Relaxed point defects in La2O3 (Ia-3)

Each is one defect in a periodic cell, named by the atoms that it adds and removes. Nearby atoms may have rearranged, and its site needn't be the most stable one. Unless it was free, the lattice is the bulk crystal's, which may come from another functional.

Ru in place of one La atom (La31O48Ru, charge -2, atomic moments summing to 2.9 μB), relaxed in r2SCAN:
80
Lattice="0 0 -11.3795 0 11.3795 0 11.3795 0 0" pbc="T T T"
La 2.859 3.15 -11.377
La 5.678 5.701 -11.353
La 8.524 8.209 -11.37
La 5.673 11.341 -11.332
O 4.355 1.657 -10.541
O 7.267 4.223 -10.235
O 1.584 7.142 -10.231
O 9.827 9.921 -10.22
O 4.722 9.527 -10.117
O 10.182 1.629 -9.933
O 1.129 4.13 -9.92
O 6.902 7.233 -9.907
O 1.478 10.099 -9.911
O 7.185 1.126 -9.779
O 4.204 4.553 -9.783
O 9.936 6.848 -9.794
La 5.648 2.784 -8.885
La 11.377 8.504 -8.833
Ru 1.924 0.002 -8.538
La 8.881 0.001 -8.537
La 2.509 5.693 -8.538
La 8.186 5.69 -8.538
La 11.374 2.876 -8.241
La 5.646 8.593 -8.188
O 9.935 4.534 -7.28
O 4.205 6.824 -7.29
O 7.186 10.252 -7.298
O 1.479 1.283 -7.162
O 6.903 4.147 -7.167
O 1.127 7.25 -7.152
O 10.181 9.752 -7.142
O 4.72 1.851 -6.957
O 9.829 1.457 -6.854
O 1.585 4.24 -6.846
O 7.27 7.157 -6.839
O 4.358 9.723 -6.532
La 5.677 0.04 -5.744
La 2.912 2.54 -5.676
La 8.525 3.168 -5.708
La 0.004 5.686 -5.682
La 5.681 5.682 -5.72
La 2.861 8.23 -5.701
La 8.508 8.863 -5.691
La 0.01 11.332 -5.681
O 7.323 1.488 -4.501
O 4.115 4.244 -4.508
O 9.783 7.149 -4.521
O 1.573 9.906 -4.506
O 1.146 1.561 -4.221
O 10.206 4.101 -4.236
O 4.542 7.244 -4.219
O 6.889 9.805 -4.212
O 4.236 1.18 -4.052
O 7.156 4.54 -4.115
O 1.444 6.849 -4.085
O 9.938 10.216 -4.11
La 5.709 2.84 -3.152
La 11.378 8.537 -3.159
La 2.523 0 -2.848
La 3.181 5.688 -2.847
La 8.859 5.691 -2.844
La 8.21 11.378 -2.847
La 0 2.843 -2.536
La 5.709 8.539 -2.541
O 9.938 1.163 -1.585
O 1.442 4.532 -1.61
O 7.154 6.84 -1.579
O 4.234 10.199 -1.643
O 6.89 1.573 -1.483
O 4.543 4.137 -1.474
O 10.208 7.28 -1.458
O 1.146 9.817 -1.473
O 1.572 1.473 -1.188
O 9.784 4.23 -1.171
O 4.111 7.136 -1.189
O 7.321 9.893 -1.191
La 0.008 0.046 -0.015
La 8.507 2.517 0
La 0.004 5.694 -0.01
La 2.912 8.841 -0.018

Ru in place of one La atom (La31O48Ru, charge +2, atomic moments summing to 2.9 μB), loosely relaxed in r2SCAN:
80
Lattice="0 0 -11.3795 0 11.3795 0 11.3795 0 0" pbc="T T T"
La 8.583 2.432 -11.334
La 2.831 3.163 -11.315
O 10.048 10.086 -10.565
O 4.154 1.475 -10.221
O 7.321 4.198 -10.231
O 1.583 7.236 -10.245
O 10.568 1.331 -10.091
O 1.292 10.573 -10.055
O 1.16 4.156 -9.905
O 6.873 7.301 -9.947
O 4.416 9.801 -9.947
O 7.238 1.136 -9.798
O 4.219 4.512 -9.792
O 9.944 6.963 -9.802
La 0.048 8.586 -8.951
La 5.732 2.851 -8.864
La 8.946 11.332 -8.589
La 3.159 0.065 -8.55
La 2.519 5.733 -8.527
La 8.226 5.712 -8.548
La 0.066 2.829 -8.217
La 5.665 8.546 -8.229
O 9.945 4.508 -7.305
O 4.217 6.875 -7.26
O 7.181 10.227 -7.325
O 1.474 1.158 -7.225
O 4.509 1.586 -7.163
O 6.874 4.119 -7.167
O 1.151 7.321 -7.184
O 10.241 9.795 -7.241
O 9.796 1.436 -6.965
O 1.588 4.219 -6.87
O 7.259 7.163 -6.879
O 4.077 9.942 -6.874
La -0.001 -0.001 -5.695
La 5.688 0 -5.693
La 8.546 3.158 -5.717
La 0 5.687 -5.693
La 5.691 5.689 -5.69
La 2.831 8.225 -5.669
La 8.526 8.858 -5.735
La 2.849 2.518 -5.649
O 7.301 1.436 -4.511
O 4.117 4.215 -4.508
O 9.793 7.159 -4.515
O 1.579 9.944 -4.418
O 10.226 4.058 -4.2
O 4.501 7.26 -4.22
O 6.869 9.795 -4.224
O 9.904 10.221 -4.161
O 4.196 1.15 -4.061
O 1.134 1.581 -4.143
O 7.159 4.5 -4.121
O 1.432 6.873 -4.08
La 5.708 2.832 -3.156
La 11.31 8.55 -3.163
La 8.854 5.648 -2.859
La 2.432 0.049 -2.794
La 3.152 5.666 -2.84
La 8.217 11.312 -2.832
La 5.649 8.527 -2.527
La 11.332 2.793 -2.435
O 1.433 4.417 -1.582
O 7.157 6.866 -1.586
O 4.141 10.241 -1.584
O 10.217 7.219 -1.479
O 6.962 1.58 -1.44
O 4.504 4.08 -1.439
O 10.085 0.808 -1.331
O 0.811 10.048 -1.293
O 4.056 7.183 -1.157
O 7.22 9.903 -1.161
O 9.793 4.142 -1.141
O 1.329 1.294 -0.818
La 8.55 8.218 -0.069
La 5.689 0.004 -0.003
Ru 11.378 0 -0.003
La 5.685 5.688 0
La 11.378 5.688 -0.001
La 2.792 8.944 -0.047

Ru in place of one La atom (La31O48Ru, atomic moments summing to 2.9 μB), loosely relaxed in r2SCAN:
80
Lattice="0 0 -11.3795 0 11.3795 0 11.3795 0 0" pbc="T T T"
La 2.791 3.172 -11.363
La 5.66 5.727 -11.357
La 2.936 8.934 -11.362
La 8.515 8.224 -11.34
La 5.712 11.3 -11.34
O 4.026 1.317 -10.218
O 7.224 4.21 -10.226
O 1.601 7.284 -10.184
O 4.833 9.469 -10.156
O 9.899 9.937 -10.213
O 10.186 1.632 -9.932
O 1.101 4.175 -9.927
O 6.924 7.189 -9.886
O 7.145 1.164 -9.791
O 4.187 4.5 -9.808
O 9.964 6.902 -9.716
O 1.753 10.807 -9.744
La 5.664 2.836 -8.903
La 0.023 8.565 -8.84
Ru 2.835 0.701 -8.729
La 8.879 0.003 -8.546
La 2.483 5.694 -8.527
La 8.2 5.673 -8.532
La 0.004 2.831 -8.234
La 5.662 8.534 -8.18
O 4.163 1.558 -7.447
O 1.467 0.993 -7.323
O 9.908 4.489 -7.28
O 4.193 6.779 -7.284
O 7.181 10.232 -7.314
O 6.796 4.005 -7.154
O 1.116 7.268 -7.159
O 10.213 9.769 -7.155
O 9.817 1.444 -6.855
O 1.543 4.204 -6.854
O 7.28 7.105 -6.832
O 4.356 9.668 -6.528
La 5.661 11.336 -5.765
La 2.804 2.511 -5.696
La 8.533 3.148 -5.68
La 5.665 5.661 -5.694
La 11.342 5.698 -5.691
La 2.853 8.182 -5.661
La 8.514 8.853 -5.696
La 11.367 11.322 -5.676
O 7.262 1.465 -4.54
O 4.075 4.186 -4.539
O 9.769 7.159 -4.503
O 1.565 9.893 -4.496
O 1.128 1.587 -4.269
O 6.841 9.823 -4.25
O 4.211 1.171 -4.191
O 10.193 4.121 -4.224
O 4.537 7.205 -4.196
O 7.131 4.515 -4.096
O 1.425 6.819 -4.068
O 9.915 10.201 -4.106
La 5.676 2.82 -3.172
La 11.375 8.531 -3.137
La 8.194 0.011 -2.864
La 2.521 11.378 -2.87
La 3.165 5.68 -2.835
La 8.827 5.698 -2.831
La 11.363 2.875 -2.53
La 5.677 8.544 -2.536
O 9.925 1.193 -1.596
O 1.447 4.541 -1.55
O 7.124 6.871 -1.567
O 4.237 10.255 -1.632
O 6.841 1.565 -1.464
O 4.504 4.091 -1.444
O 10.176 7.302 -1.433
O 1.16 9.832 -1.418
O 1.592 1.507 -1.233
O 4.057 7.181 -1.168
O 7.312 9.914 -1.181
O 9.791 4.266 -1.146
La 0.04 0.091 -0.013
La 8.509 2.534 -0.023
La 0.001 5.746 -0.004

Ru in place of one La atom (La31O48Ru, charge +3, atomic moments summing to 1.8 μB), loosely relaxed in HSE06:
80
Lattice="0 0 -11.3795 0 11.3795 0 11.3795 0 0" pbc="T T T"
La 8.549 8.218 -11.372
La 5.747 11.351 -11.377
La 2.908 8.912 -11.341
O 7.252 4.24 -10.208
O 1.583 7.24 -10.18
O 9.917 9.941 -10.198
O 10.208 1.607 -9.928
O 1.132 4.164 -9.942
O 6.805 7.332 -9.915
O 3.72 1.188 -9.825
O 7.126 1.182 -9.801
O 4.208 4.438 -9.793
O 9.909 6.885 -9.759
O 4.477 10.021 -9.78
O 1.822 10.473 -9.471
La 5.697 2.834 -8.82
La 11.374 8.503 -8.822
Ru 3.159 0.003 -8.535
La 8.895 0.002 -8.536
La 2.515 5.691 -8.538
La 8.193 5.689 -8.538
La 11.37 2.879 -8.252
La 5.693 8.545 -8.255
O 1.821 0.909 -7.605
O 4.469 1.353 -7.299
O 9.909 4.497 -7.312
O 4.207 6.938 -7.279
O 3.718 10.189 -7.252
O 7.126 10.196 -7.275
O 6.8 4.048 -7.158
O 1.131 7.216 -7.132
O 10.205 9.771 -7.145
O 9.919 1.44 -6.873
O 1.584 4.14 -6.896
O 7.255 7.139 -6.867
La 5.751 0.028 -5.699
La 2.905 2.469 -5.73
La 8.547 3.163 -5.704
La 11.366 5.648 -5.68
La 5.684 5.706 -5.69
La 2.763 8.155 -5.677
La 8.524 8.831 -5.687
La 11.376 11.29 -5.664
O 7.263 1.432 -4.582
O 4.092 4.195 -4.566
O 9.814 7.143 -4.516
O 1.611 9.892 -4.5
O 1.192 1.569 -4.328
O 4.251 1.145 -4.164
O 10.196 4.085 -4.238
O 4.501 7.287 -4.237
O 6.845 9.803 -4.227
O 7.144 4.518 -4.128
O 1.475 6.851 -4.136
O 9.95 10.229 -4.118
La 5.682 2.854 -3.185
La -0.001 8.521 -3.143
La 2.536 0.002 -2.847
La 8.202 -0.001 -2.846
La 3.186 5.688 -2.848
La 8.846 5.692 -2.847
La 0.001 2.862 -2.551
La 5.685 8.525 -2.509
O 9.95 1.152 -1.577
O 1.475 4.532 -1.557
O 7.144 6.861 -1.564
O 6.847 1.579 -1.467
O 4.503 4.095 -1.457
O 10.198 7.294 -1.456
O 4.25 10.233 -1.534
O 1.194 9.81 -1.367
O 1.61 1.489 -1.193
O 9.813 4.237 -1.18
O 4.09 7.184 -1.131
O 7.262 9.947 -1.112
La 11.377 0.086 -0.031
La 8.526 2.548 -0.005
La 2.765 3.225 -0.019
La 5.682 5.678 -0.001
La 11.364 5.732 -0.013

Ru in place of one La atom (La31O48Ru, charge +2, atomic moments summing to 2.8 μB), relaxed in HSE06:
80
Lattice="0 0 -11.3795 0 11.3795 0 11.3795 0 0" pbc="T T T"
La 5.71 0.033 -11.375
La 0.047 0.093 -11.366
La 2.784 3.186 -11.368
La 8.543 8.23 -11.362
La 2.889 8.954 -11.306
O 7.248 4.241 -10.214
O 1.595 7.235 -10.191
O 9.92 9.951 -10.202
O 3.682 1.317 -9.958
O 10.218 1.607 -9.918
O 1.13 4.156 -9.934
O 6.783 7.351 -9.911
O 7.134 1.187 -9.807
O 4.205 4.479 -9.794
O 9.91 6.897 -9.761
O 4.505 10.126 -9.696
O 1.837 10.434 -9.523
La 5.666 2.826 -8.86
La 0.038 8.542 -8.834
Ru 3.257 0 -8.537
La 8.894 -0.001 -8.537
La 2.507 5.691 -8.537
La 8.19 5.691 -8.536
La 0.038 2.838 -8.239
La 5.665 8.555 -8.214
O 1.837 0.946 -7.551
O 4.505 1.253 -7.378
O 9.91 4.484 -7.313
O 4.206 6.901 -7.279
O 7.134 10.192 -7.266
O 6.782 4.03 -7.162
O 10.217 9.771 -7.155
O 1.129 7.226 -7.139
O 3.681 10.062 -7.116
O 9.919 1.427 -6.871
O 1.596 4.145 -6.882
O 7.247 7.14 -6.86
La 2.889 2.425 -5.768
La 8.543 3.151 -5.712
La 5.669 5.695 -5.689
La 11.372 5.651 -5.681
La 2.783 8.196 -5.707
La 8.538 8.837 -5.685
La 0.048 11.285 -5.709
La 5.71 11.346 -5.699
O 7.243 1.417 -4.587
O 4.084 4.185 -4.569
O 9.814 7.145 -4.516
O 1.595 9.891 -4.465
O 1.198 1.568 -4.343
O 4.235 1.131 -4.183
O 10.194 4.083 -4.244
O 4.504 7.291 -4.235
O 6.847 9.787 -4.222
O 7.142 4.51 -4.125
O 1.455 6.846 -4.121
O 9.955 10.23 -4.132
La 5.671 2.849 -3.202
La 0.005 8.521 -3.142
La 2.53 0 -2.847
La 3.168 5.69 -2.847
La 8.848 5.691 -2.848
La 8.207 11.378 -2.847
La 0.005 2.858 -2.552
La 5.672 8.531 -2.494
O 9.955 1.147 -1.564
O 1.455 4.536 -1.576
O 7.142 6.871 -1.568
O 6.846 1.592 -1.474
O 4.505 4.091 -1.461
O 10.193 7.298 -1.45
O 4.235 10.247 -1.512
O 1.199 9.809 -1.352
O 1.595 1.489 -1.228
O 9.813 4.236 -1.179
O 4.084 7.196 -1.126
O 7.242 9.961 -1.108
La 8.538 2.539 -0.009
La 5.668 5.687 -0.004
La 11.373 5.731 -0.014

Ru in place of one La atom (La31O48Ru, charge +1, atomic moments summing to 1.9 μB), loosely relaxed in HSE06:
80
Lattice="0 0 -11.3795 0 11.3795 0 11.3795 0 0" pbc="T T T"
La 5.689 0.007 -11.357
La 2.79 3.174 -11.356
La 8.549 8.223 -11.36
La 0.076 0.076 -11.335
La 2.886 8.949 -11.306
O 7.261 4.24 -10.216
O 1.6 7.205 -10.198
O 9.9 9.948 -10.209
O 3.66 1.312 -9.961
O 10.217 1.606 -9.911
O 1.133 4.142 -9.93
O 6.805 7.33 -9.908
O 7.128 1.18 -9.801
O 4.212 4.482 -9.789
O 9.918 6.891 -9.776
O 4.542 10.001 -9.793
O 1.749 10.37 -9.595
La 5.657 2.813 -8.836
La 0.067 8.569 -8.847
Ru 3.216 0.001 -8.537
La 8.893 -0.001 -8.537
La 2.508 5.689 -8.536
La 8.203 5.691 -8.537
La 0.067 2.81 -8.227
La 5.658 8.568 -8.237
O 1.749 1.011 -7.48
O 4.542 1.376 -7.282
O 9.917 4.487 -7.298
O 4.211 6.898 -7.287
O 7.128 10.201 -7.273
O 6.806 4.049 -7.164
O 10.218 9.775 -7.163
O 1.134 7.239 -7.144
O 3.657 10.068 -7.113
O 9.899 1.431 -6.866
O 1.599 4.175 -6.874
O 7.26 7.139 -6.856
La 2.886 2.431 -5.769
La 8.55 3.156 -5.712
La 5.677 5.7 -5.694
La 11.373 5.659 -5.688
La 2.791 8.206 -5.716
La 8.536 8.851 -5.689
La 0.075 11.305 -5.738
La 5.689 11.372 -5.716
O 7.242 1.426 -4.584
O 4.101 4.206 -4.555
O 9.804 7.145 -4.519
O 1.592 9.89 -4.475
O 1.182 1.565 -4.319
O 4.234 1.138 -4.16
O 10.201 4.088 -4.241
O 4.513 7.297 -4.241
O 6.849 9.788 -4.221
O 7.15 4.519 -4.126
O 1.456 6.846 -4.121
O 9.948 10.226 -4.134
La 5.678 2.851 -3.2
La 0.001 8.53 -3.154
La 2.52 0 -2.849
La 8.206 0.001 -2.848
La 3.171 5.69 -2.847
La 8.855 5.689 -2.846
La -0.001 2.849 -2.541
La 5.675 8.531 -2.494
O 9.948 1.151 -1.561
O 1.456 4.532 -1.575
O 7.15 6.863 -1.57
O 6.847 1.592 -1.473
O 4.512 4.082 -1.453
O 10.2 7.292 -1.454
O 4.234 10.244 -1.534
O 1.181 9.816 -1.377
O 1.593 1.49 -1.221
O 9.806 4.233 -1.174
O 4.102 7.172 -1.138
O 7.244 9.954 -1.112
La 8.535 2.529 -0.007
La 5.679 5.679 -0.002
La 11.374 5.722 -0.007

Ru in place of one La atom (La31O48Ru, atomic moments summing to 2.9 μB), relaxed in HSE06:
80
Lattice="0 0 -11.3795 0 11.3795 0 11.3795 0 0" pbc="T T T"
La 2.794 3.186 -11.37
La 5.665 5.719 -11.361
La 2.94 8.93 -11.359
La 8.52 8.214 -11.349
La 5.708 11.3 -11.337
O 4.018 1.333 -10.215
O 7.223 4.206 -10.226
O 1.596 7.285 -10.18
O 4.833 9.469 -10.16
O 9.902 9.934 -10.206
O 10.183 1.633 -9.931
O 1.114 4.179 -9.927
O 6.925 7.182 -9.898
O 7.139 1.163 -9.791
O 4.194 4.501 -9.808
O 9.956 6.889 -9.723
O 1.752 10.823 -9.735
La 5.666 2.84 -8.907
La 0.007 8.545 -8.838
Ru 2.83 0.723 -8.727
La 8.882 0.006 -8.543
La 2.487 5.697 -8.523
La 8.19 5.672 -8.535
La 11.368 2.848 -8.232
La 5.658 8.537 -8.18
O 4.154 1.568 -7.45
O 1.459 1.034 -7.332
O 9.903 4.498 -7.276
O 4.198 6.775 -7.279
O 7.181 10.232 -7.307
O 6.795 4.006 -7.154
O 1.122 7.265 -7.152
O 10.214 9.771 -7.152
O 9.816 1.447 -6.857
O 1.54 4.21 -6.855
O 7.28 7.104 -6.835
O 4.362 9.653 -6.522
La 2.799 2.513 -5.694
La 8.528 3.154 -5.684
La 5.668 5.659 -5.692
La 11.345 5.695 -5.685
La 2.859 8.173 -5.66
La 8.515 8.854 -5.694
La 5.656 11.315 -5.748
La 11.372 11.328 -5.684
O 7.262 1.465 -4.536
O 4.076 4.189 -4.543
O 9.774 7.155 -4.508
O 1.564 9.897 -4.5
O 1.131 1.59 -4.271
O 4.208 1.169 -4.198
O 10.193 4.118 -4.225
O 4.539 7.197 -4.194
O 6.846 9.816 -4.244
O 7.134 4.512 -4.097
O 1.428 6.82 -4.064
O 9.916 10.208 -4.115
La 5.673 2.819 -3.184
La 11.374 8.535 -3.148
La 2.512 0.002 -2.868
La 8.189 0.009 -2.859
La 3.173 5.676 -2.833
La 8.836 5.696 -2.836
La 11.363 2.875 -2.526
La 5.685 8.533 -2.527
O 9.925 1.196 -1.594
O 7.131 6.86 -1.566
O 4.238 10.246 -1.636
O 6.84 1.567 -1.469
O 1.446 4.542 -1.549
O 4.507 4.089 -1.449
O 10.183 7.295 -1.437
O 1.163 9.838 -1.42
O 1.587 1.511 -1.232
O 4.066 7.173 -1.166
O 7.308 9.911 -1.175
O 9.789 4.262 -1.148
La 0.043 0.094 -0.009
La 8.505 2.524 -0.021
La 11.377 5.738 -0.004

Ru in place of one La atom (La31O48Ru, charge -1, atomic moments summing to 2 μB), loosely relaxed in HSE06:
80
Lattice="0 0 -11.3795 0 11.3795 0 11.3795 0 0" pbc="T T T"
La 5.657 5.713 -11.357
La 11.376 5.744 -11.369
La 0.09 0.101 -11.332
La 2.777 3.157 -11.33
La 8.538 8.223 -11.345
La 2.908 8.958 -11.325
La 5.689 11.307 -11.331
O 4.016 1.31 -10.242
O 7.228 4.208 -10.233
O 1.602 7.263 -10.192
O 4.846 9.452 -10.17
O 9.875 9.953 -10.203
O 10.183 1.645 -9.922
O 1.101 4.195 -9.918
O 6.935 7.183 -9.9
O 7.135 1.155 -9.788
O 4.184 4.502 -9.801
O 1.618 10.594 -9.765
O 9.966 6.911 -9.74
La 5.636 2.817 -8.888
La 0.068 8.625 -8.859
Ru 2.776 0.743 -8.754
La 8.879 0.018 -8.54
La 2.478 5.706 -8.526
La 8.209 5.671 -8.548
La 0.034 2.818 -8.242
La 5.653 8.539 -8.184
O 4.215 1.646 -7.388
O 1.44 0.992 -7.311
O 9.923 4.502 -7.281
O 4.197 6.774 -7.279
O 7.178 10.238 -7.315
O 6.814 4.022 -7.159
O 1.128 7.281 -7.156
O 10.214 9.778 -7.157
O 9.822 1.451 -6.855
O 1.544 4.217 -6.858
O 7.286 7.114 -6.843
O 4.378 9.64 -6.501
La 5.639 11.341 -5.773
La 2.803 2.502 -5.723
La 8.54 3.157 -5.701
La 5.674 5.663 -5.692
La 11.354 5.695 -5.697
La 2.855 8.178 -5.665
La 8.516 8.868 -5.694
La 0.007 11.334 -5.698
O 7.268 1.469 -4.54
O 4.081 4.189 -4.546
O 9.782 7.159 -4.52
O 1.572 9.898 -4.5
O 1.125 1.582 -4.266
O 4.201 1.159 -4.197
O 10.203 4.118 -4.229
O 4.529 7.198 -4.191
O 6.849 9.818 -4.241
O 7.14 4.509 -4.095
O 1.429 6.825 -4.063
O 9.918 10.21 -4.113
La 5.661 2.81 -3.19
La 11.377 8.552 -3.15
La 2.501 0.009 -2.865
La 8.194 0.009 -2.855
La 3.167 5.663 -2.821
La 8.849 5.703 -2.839
La 11.368 2.863 -2.523
La 5.678 8.539 -2.514
O 9.919 1.211 -1.602
O 7.135 6.858 -1.563
O 4.223 10.249 -1.635
O 6.838 1.568 -1.471
O 1.442 4.534 -1.536
O 4.503 4.073 -1.442
O 10.196 7.304 -1.443
O 1.156 9.85 -1.437
O 1.59 1.508 -1.231
O 9.785 4.262 -1.151
O 4.063 7.162 -1.17
O 7.308 9.914 -1.176
La 8.507 2.516 -0.018

Ru in place of one La atom (La31O48Ru, charge -2, atomic moments summing to 2.9 μB), relaxed in HSE06:
80
Lattice="0 0 -11.3795 0 11.3795 0 11.3795 0 0" pbc="T T T"
La 5.688 5.698 -11.359
La 8.523 8.196 -11.375
La 5.667 11.35 -11.332
O 4.361 1.672 -10.543
O 7.27 4.221 -10.234
O 1.589 7.133 -10.233
O 9.811 9.918 -10.217
O 4.729 9.531 -10.12
O 10.187 1.628 -9.936
O 1.133 4.128 -9.918
O 6.905 7.224 -9.91
O 1.457 10.096 -9.919
O 7.183 1.13 -9.779
O 4.212 4.561 -9.786
O 9.935 6.836 -9.8
La 5.646 2.786 -8.887
La 11.37 8.494 -8.85
Ru 1.877 0.002 -8.538
La 8.884 0.002 -8.536
La 2.512 5.691 -8.538
La 8.179 5.688 -8.538
La 11.367 2.886 -8.224
La 5.641 8.59 -8.185
O 9.935 4.546 -7.273
O 4.212 6.814 -7.286
O 7.183 10.247 -7.299
O 1.457 1.286 -7.155
O 6.902 4.157 -7.162
O 1.131 7.25 -7.155
O 10.187 9.752 -7.139
O 4.726 1.85 -6.954
O 9.814 1.462 -6.854
O 1.591 4.246 -6.843
O 7.273 7.159 -6.841
O 4.362 9.708 -6.529
La 5.669 0.033 -5.746
La 2.913 2.533 -5.679
La 8.522 3.183 -5.704
La 0.014 5.687 -5.677
La 5.691 5.684 -5.711
La 2.868 8.216 -5.696
La 8.506 8.868 -5.688
La 11.377 11.347 -5.666
O 7.323 1.487 -4.505
O 4.117 4.244 -4.513
O 9.787 7.146 -4.526
O 1.573 9.908 -4.513
O 1.149 1.568 -4.212
O 10.212 4.103 -4.233
O 4.548 7.241 -4.214
O 6.89 9.802 -4.209
O 4.232 1.179 -4.055
O 7.158 4.537 -4.108
O 1.453 6.844 -4.08
O 9.935 10.214 -4.103
La 5.707 2.838 -3.163
La 0.004 8.532 -3.172
La 2.515 0.003 -2.847
La 8.197 0 -2.847
La 3.198 5.687 -2.848
La 8.864 5.692 -2.849
La 0.006 2.85 -2.523
La 5.71 8.541 -2.532
O 9.934 1.168 -1.592
O 1.452 4.538 -1.614
O 7.157 6.84 -1.585
O 4.231 10.2 -1.642
O 6.891 1.58 -1.486
O 4.55 4.14 -1.479
O 10.214 7.274 -1.462
O 1.151 9.811 -1.482
O 1.57 1.472 -1.18
O 9.784 4.233 -1.172
O 4.114 7.135 -1.184
O 7.322 9.894 -1.189
La 11.375 0.032 -0.029
La 8.506 2.514 -0.003
La 2.869 3.163 -0.001
La 0.01 5.688 -0.014
La 2.915 8.847 -0.013

Ru in place of one La atom (La31O48Ru, charge -3, atomic moments summing to 2 μB), relaxed in HSE06:
80
Lattice="0 0 -11.3795 0 11.3795 0 11.3795 0 0" pbc="T T T"
La 2.865 3.158 -11.375
La 5.681 5.712 -11.351
La 8.537 8.199 -11.373
La 0.026 0.064 -11.326
La 5.677 11.339 -11.332
O 4.391 1.687 -10.57
O 7.261 4.231 -10.235
O 1.598 7.124 -10.241
O 4.785 9.476 -10.161
O 9.797 9.923 -10.237
O 10.113 1.701 -9.957
O 1.133 4.127 -9.923
O 6.923 7.217 -9.908
O 1.49 10.059 -9.941
O 7.178 1.119 -9.777
O 4.209 4.563 -9.784
O 9.944 6.845 -9.806
La 5.653 2.784 -8.893
La 0.005 8.548 -8.829
Ru 1.676 -0.001 -8.536
La 8.911 -0.001 -8.539
La 2.497 5.692 -8.54
La 8.2 5.69 -8.539
La 0.004 2.832 -8.25
La 5.652 8.595 -8.184
O 9.944 4.535 -7.27
O 4.209 6.815 -7.292
O 7.177 10.26 -7.3
O 6.922 4.164 -7.167
O 1.132 7.254 -7.153
O 1.489 1.321 -7.133
O 10.113 9.678 -7.119
O 4.786 1.904 -6.914
O 9.797 1.455 -6.838
O 1.599 4.257 -6.837
O 7.262 7.149 -6.843
O 4.392 9.691 -6.503
La 0.026 11.313 -5.75
La 5.679 0.041 -5.741
La 2.907 2.526 -5.681
La 8.536 3.182 -5.702
La 0.014 5.681 -5.688
La 5.682 5.67 -5.721
La 2.864 8.22 -5.7
La 8.494 8.853 -5.675
O 7.329 1.492 -4.493
O 4.115 4.247 -4.5
O 9.785 7.136 -4.517
O 1.576 9.897 -4.515
O 1.14 1.554 -4.207
O 10.215 4.106 -4.227
O 4.552 7.238 -4.217
O 6.88 9.818 -4.196
O 7.156 4.538 -4.109
O 1.45 6.845 -4.081
O 9.938 10.203 -4.113
O 4.228 1.176 -4.048
La 5.704 2.832 -3.163
La 0.002 8.546 -3.168
La 2.492 0.001 -2.845
La 8.222 -0.001 -2.845
La 3.193 5.69 -2.846
La 8.866 5.691 -2.845
La 0.003 2.835 -2.523
La 5.706 8.547 -2.529
O 9.938 1.177 -1.582
O 1.45 4.536 -1.613
O 7.156 6.842 -1.582
O 4.228 10.203 -1.645
O 6.88 1.562 -1.497
O 4.553 4.143 -1.475
O 10.215 7.274 -1.465
O 1.142 9.823 -1.486
O 1.575 1.483 -1.177
O 9.784 4.244 -1.175
O 4.115 7.134 -1.193
O 7.327 9.888 -1.199
La 8.494 2.527 -0.019
La 0.014 5.699 -0.007
La 2.908 8.853 -0.012

Ti in place of one La atom (La31O48Ti, charge +1), loosely relaxed in r2SCAN:
80
Lattice="0 0 -11.3795 0 11.3795 0 11.3795 0 0" pbc="T T T"
La 0.023 0.047 -11.378
La 8.505 2.515 -11.376
La 2.808 3.157 -11.351
La 5.677 5.681 -11.354
La 8.53 8.217 -11.361
La 5.664 11.334 -11.349
O 7.259 4.223 -10.227
O 1.588 7.18 -10.2
O 4.757 9.537 -10.173
O 9.877 9.936 -10.206
O 10.217 1.6 -9.912
O 1.148 4.119 -9.933
O 6.879 7.248 -9.887
O 3.8 1.132 -9.76
O 7.121 1.147 -9.792
O 4.199 4.457 -9.775
O 9.947 6.887 -9.778
O 1.716 10.368 -9.566
La 0.029 8.54 -8.85
La 5.67 2.805 -8.8
Ti 2.906 -0.001 -8.537
La 8.869 0.001 -8.54
La 2.516 5.691 -8.535
La 8.211 5.688 -8.539
La 5.669 8.579 -8.274
La 0.031 2.841 -8.226
O 1.719 1.009 -7.506
O 9.948 4.491 -7.298
O 4.203 6.921 -7.297
O 3.798 10.25 -7.311
O 7.125 10.234 -7.28
O 6.881 4.134 -7.187
O 10.212 9.781 -7.164
O 1.147 7.264 -7.143
O 9.877 1.444 -6.869
O 4.764 1.853 -6.894
O 1.592 4.195 -6.873
O 7.26 7.156 -6.851
La 5.66 0.046 -5.728
La 2.898 2.53 -5.686
La 8.528 3.165 -5.713
La 5.682 5.697 -5.713
La 11.367 5.673 -5.693
La 2.807 8.224 -5.726
La 8.506 8.86 -5.695
La 0.023 11.328 -5.701
O 7.258 1.436 -4.561
O 4.08 4.237 -4.51
O 9.795 7.154 -4.524
O 1.606 9.904 -4.533
O 1.141 1.565 -4.281
O 4.505 7.313 -4.267
O 10.2 4.098 -4.234
O 1.479 6.878 -4.15
O 6.843 9.804 -4.225
O 4.215 1.137 -4.086
O 7.137 4.522 -4.129
O 9.947 10.242 -4.132
La 5.674 2.838 -3.175
La 11.369 8.535 -3.165
La 2.508 0.001 -2.845
La 8.191 0 -2.845
La 3.163 5.691 -2.848
La 8.837 5.692 -2.85
La 11.373 2.846 -2.532
La 5.681 8.539 -2.523
O 9.949 1.14 -1.563
O 7.136 6.853 -1.559
O 4.216 10.236 -1.606
O 6.841 1.58 -1.47
O 1.48 4.503 -1.546
O 10.197 7.283 -1.464
O 4.506 4.07 -1.428
O 1.142 9.809 -1.415
O 1.604 1.477 -1.159
O 9.79 4.223 -1.175
O 4.082 7.145 -1.184
O 7.258 9.941 -1.133
La 11.363 5.706 -0.006
La 2.895 8.85 0
